Relaxed structures: CaCo2B2N

In CaCo2B2N, a fraction x of the N atoms was replaced by O. Every composition used one cell of 12 atoms with 2 of these sites, and the atoms and the lattice relaxed.

CaCo2B2N (I4/mmm), spin-polarized, relaxed in PBEsol:
{"group": "I4/mmm", "cell": {"a": 3.432, "c": 10.321}, "sites": [["B", "4e", 0, 0, 0.3608], ["Ca", "2a", 0, 0, 0], ["Co", "4d", 0, 0.5, 0.25], ["N", "2b", 0, 0, 0.5]]}

Ca2Co4B4ON (Cmmm), relaxed in HSE06:
{"group": "Cmmm", "cell": {"a": 4.902, "b": 10.101, "c": 4.905}, "sites": [["B", "4i", 0, 0.3457, 0], ["B", "4j", 0, 0.1433, 0.5], ["Ca", "2a", 0, 0, 0], ["Ca", "2c", 0, 0.5, 0.5], ["Co", "8m", 0.25, 0.25, 0.2522], ["N", "2d", 0, 0, 0.5], ["O", "2b", 0, 0.5, 0]]}

CaCo2B2O (I4/mmm), relaxed in PBEsol:
{"group": "I4/mmm", "cell": {"a": 3.46, "c": 10.138}, "sites": [["B", "4e", 0, 0, 0.3487], ["Ca", "2a", 0, 0, 0], ["Co", "4d", 0, 0.5, 0.25], ["O", "2b", 0, 0, 0.5]]}

CaCo2B2O (I4/mmm), relaxed in r2SCAN:
{"group": "I4/mmm", "cell": {"a": 3.466, "c": 10.231}, "sites": [["B", "4e", 0, 0, 0.3477], ["Ca", "2a", 0, 0, 0], ["Co", "4d", 0, 0.5, 0.25], ["O", "2b", 0, 0, 0.5]]}

CaCo2B2O (I4/mmm), relaxed in HSE06:
{"group": "I4/mmm", "cell": {"a": 3.484, "c": 10.001}, "sites": [["B", "4e", 0, 0, 0.3448], ["Ca", "2a", 0, 0, 0], ["Co", "4d", 0, 0.5, 0.25], ["O", "2b", 0, 0, 0.5]]}
